Relaxed structures from a DFT study of a single Co adatom on one layer of pseudomorphic Nb on Ta(110)

They can include metastable forms and reference structures, such as a clean host or a free molecule. Learned potentials proposed many of the starting structures, and made any amorphous part.

A clean slab (Nb16Ta48), relaxed in r2SCAN+rVV10 with the first 32 atoms held:
64
Lattice="11.4114 0 0 -3.8038 10.7588 0 0 0 22.5" pbc="T T F"
Ta 0 0 2
Ta 2.853 0 2
Ta 5.706 0 2
Ta 8.559 0 2
Ta -0.951 2.69 2
Ta 1.902 2.69 2
Ta 4.755 2.69 2
Ta 7.608 2.69 2
Ta -1.902 5.379 2
Ta 0.951 5.379 2
Ta 3.804 5.379 2
Ta 6.657 5.379 2
Ta -2.853 8.069 2
Ta 0 8.069 2
Ta 2.853 8.069 2
Ta 5.706 8.069 2
Ta 0.951 1.345 4.329
Ta 3.804 1.345 4.329
Ta 6.657 1.345 4.329
Ta 9.509 1.345 4.329
Ta 0 4.035 4.329
Ta 2.853 4.035 4.329
Ta 5.706 4.035 4.329
Ta 8.559 4.035 4.329
Ta -0.951 6.724 4.329
Ta 1.902 6.724 4.329
Ta 4.755 6.724 4.329
Ta 7.608 6.724 4.329
Ta -1.902 9.414 4.329
Ta 0.951 9.414 4.329
Ta 3.804 9.414 4.329
Ta 6.657 9.414 4.329
Ta 0 0 6.639
Ta 2.853 0 6.639
Ta 5.706 0 6.639
Ta 8.559 0 6.639
Ta -0.951 2.69 6.639
Ta 1.902 2.69 6.639
Ta 4.755 2.69 6.639
Ta 7.608 2.69 6.639
Ta -1.902 5.379 6.639
Ta 0.951 5.379 6.639
Ta 3.804 5.379 6.639
Ta 6.657 5.379 6.639
Ta -2.853 8.069 6.639
Ta 0 8.069 6.639
Ta 2.853 8.069 6.639
Ta 5.706 8.069 6.639
Nb 0.951 1.345 8.873
Nb 3.804 1.345 8.873
Nb 6.657 1.345 8.873
Nb 9.509 1.345 8.873
Nb 0 4.035 8.873
Nb 2.853 4.035 8.873
Nb 5.706 4.035 8.873
Nb 8.559 4.035 8.873
Nb -0.951 6.724 8.873
Nb 1.902 6.724 8.873
Nb 4.755 6.724 8.873
Nb 7.608 6.724 8.873
Nb -1.902 9.414 8.873
Nb 0.951 9.414 8.873
Nb 3.804 9.414 8.873
Nb 6.657 9.414 8.873

A clean slab (Nb16Ta48), relaxed in PBEsol with the first 32 atoms held:
64
Lattice="11.3674 0 0 -3.7891 10.7173 0 0 0 22.4132" pbc="T T F"
Ta 0 0 1.992
Ta 2.842 0 1.992
Ta 5.684 0 1.992
Ta 8.525 0 1.992
Ta -0.947 2.679 1.992
Ta 1.895 2.679 1.992
Ta 4.736 2.679 1.992
Ta 7.578 2.679 1.992
Ta -1.895 5.359 1.992
Ta 0.947 5.359 1.992
Ta 3.789 5.359 1.992
Ta 6.631 5.359 1.992
Ta -2.842 8.038 1.992
Ta 0 8.038 1.992
Ta 2.842 8.038 1.992
Ta 5.684 8.038 1.992
Ta 0.947 1.34 4.313
Ta 3.789 1.34 4.313
Ta 6.631 1.34 4.313
Ta 9.473 1.34 4.313
Ta 0 4.019 4.313
Ta 2.842 4.019 4.313
Ta 5.684 4.019 4.313
Ta 8.525 4.019 4.313
Ta -0.947 6.698 4.313
Ta 1.895 6.698 4.313
Ta 4.736 6.698 4.313
Ta 7.578 6.698 4.313
Ta -1.895 9.378 4.313
Ta 0.947 9.378 4.313
Ta 3.789 9.378 4.313
Ta 6.631 9.378 4.313
Ta 0 0 6.616
Ta 2.842 0 6.616
Ta 5.684 0 6.616
Ta 8.525 0 6.616
Ta -0.947 2.679 6.616
Ta 1.895 2.679 6.616
Ta 4.736 2.679 6.616
Ta 7.578 2.679 6.616
Ta -1.895 5.359 6.616
Ta 0.947 5.359 6.616
Ta 3.789 5.359 6.616
Ta 6.631 5.359 6.616
Ta -2.842 8.038 6.616
Ta 0 8.038 6.616
Ta 2.842 8.038 6.616
Ta 5.684 8.038 6.616
Nb 0.947 1.34 8.836
Nb 3.789 1.34 8.836
Nb 6.631 1.34 8.836
Nb 9.473 1.34 8.836
Nb 0 4.019 8.836
Nb 2.842 4.019 8.836
Nb 5.684 4.019 8.836
Nb 8.525 4.019 8.836
Nb -0.947 6.698 8.836
Nb 1.895 6.698 8.836
Nb 4.736 6.698 8.836
Nb 7.578 6.698 8.836
Nb -1.895 9.378 8.836
Nb 0.947 9.378 8.836
Nb 3.789 9.378 8.836
Nb 6.631 9.378 8.836

A clean slab (Nb16Ta48), relaxed in RPBE with the first 32 atoms held:
64
Lattice="11.5673 0 0 -3.8558 10.9058 0 0 0 22.8073" pbc="T T F"
Ta 0 0 2.027
Ta 2.892 0 2.027
Ta 5.784 0 2.027
Ta 8.675 0 2.027
Ta -0.964 2.726 2.027
Ta 1.928 2.726 2.027
Ta 4.82 2.726 2.027
Ta 7.712 2.726 2.027
Ta -1.928 5.453 2.027
Ta 0.964 5.453 2.027
Ta 3.856 5.453 2.027
Ta 6.748 5.453 2.027
Ta -2.892 8.179 2.027
Ta 0 8.179 2.027
Ta 2.892 8.179 2.027
Ta 5.784 8.179 2.027
Ta 0.964 1.363 4.388
Ta 3.856 1.363 4.388
Ta 6.748 1.363 4.388
Ta 9.639 1.363 4.388
Ta 0 4.09 4.388
Ta 2.892 4.09 4.388
Ta 5.784 4.09 4.388
Ta 8.675 4.09 4.388
Ta -0.964 6.816 4.388
Ta 1.928 6.816 4.388
Ta 4.82 6.816 4.388
Ta 7.712 6.816 4.388
Ta -1.928 9.543 4.388
Ta 0.964 9.543 4.388
Ta 3.856 9.543 4.388
Ta 6.748 9.543 4.388
Ta 0 0 6.732
Ta 2.892 0 6.732
Ta 5.784 0 6.732
Ta 8.675 0 6.732
Ta -0.964 2.726 6.732
Ta 1.928 2.726 6.732
Ta 4.82 2.726 6.732
Ta 7.712 2.726 6.732
Ta -1.928 5.453 6.732
Ta 0.964 5.453 6.732
Ta 3.856 5.453 6.732
Ta 6.748 5.453 6.732
Ta -2.892 8.179 6.732
Ta 0 8.179 6.732
Ta 2.892 8.179 6.732
Ta 5.784 8.179 6.732
Nb 0.964 1.363 8.978
Nb 3.856 1.363 8.978
Nb 6.748 1.363 8.978
Nb 9.639 1.363 8.978
Nb 0 4.09 8.978
Nb 2.892 4.09 8.978
Nb 5.784 4.09 8.978
Nb 8.675 4.09 8.978
Nb -0.964 6.816 8.978
Nb 1.928 6.816 8.978
Nb 4.82 6.816 8.978
Nb 7.712 6.816 8.978
Nb -1.928 9.543 8.978
Nb 0.964 9.543 8.978
Nb 3.856 9.543 8.978
Nb 6.748 9.543 8.978
